Relaxed crystal structures

Ca3AsN (P63/mmc), relaxed in r2SCAN+rVV10:
{"group": "P6_3/mmc", "cell": {"a": 6.559, "c": 5.821}, "sites": [["Ca", "6h", 0.8426, 0.6852, 0.25], ["As", "2c", "1/3", "2/3", 0.25], ["N", "2a", 0, 0, 0]]}

Mg3AsN (Cmcm), relaxed in r2SCAN+rVV10:
{"group": "Cmcm", "cell": {"a": 3.379, "b": 11.446, "c": 7.976}, "sites": [["Mg", "4c", 0, 0.9424, 0.25], ["Mg", "8f", 0, 0.6215, 0.045], ["As", "4c", 0, 0.2555, 0.25], ["N", "4a", 0, 0, 0]]}

Sr3AsN (Cmcm), relaxed in r2SCAN+rVV10:
{"group": "Cmcm", "cell": {"a": 4.093, "b": 13.077, "c": 9.769}, "sites": [["Sr", "4c", 0, 0.9287, 0.25], ["Sr", "8f", 0, 0.63, 0.0512], ["As", "4c", 0, 0.2535, 0.25], ["N", "4a", 0, 0, 0]]}

Ba3AsN (P63/m), relaxed in r2SCAN+rVV10:
{"group": "P6_3/m", "cell": {"a": 7.298, "c": 6.512}, "sites": [["Ba", "6h", 0.8681, 0.6723, 0.25], ["As", "2c", "1/3", "2/3", 0.25], ["N", "2b", 0, 0, 0]]}

Mg3SbN (P63/mmc), relaxed in r2SCAN+rVV10:
{"group": "P6_3/mmc", "cell": {"a": 6.134, "c": 5.426}, "sites": [["Mg", "6h", 0.8488, 0.6976, 0.25], ["Sb", "2c", "1/3", "2/3", 0.25], ["N", "2a", 0, 0, 0]]}

Ca3AsN (Imma), relaxed in r2SCAN+rVV10:
{"group": "Imma", "cell": {"a": 6.668, "b": 9.431, "c": 6.71}, "sites": [["Ca", "4e", 0, 0.25, 0.046], ["Ca", "8g", 0.25, 0.9763, 0.25], ["As", "4e", 0, 0.25, 0.5015], ["N", "4a", 0, 0, 0]]}
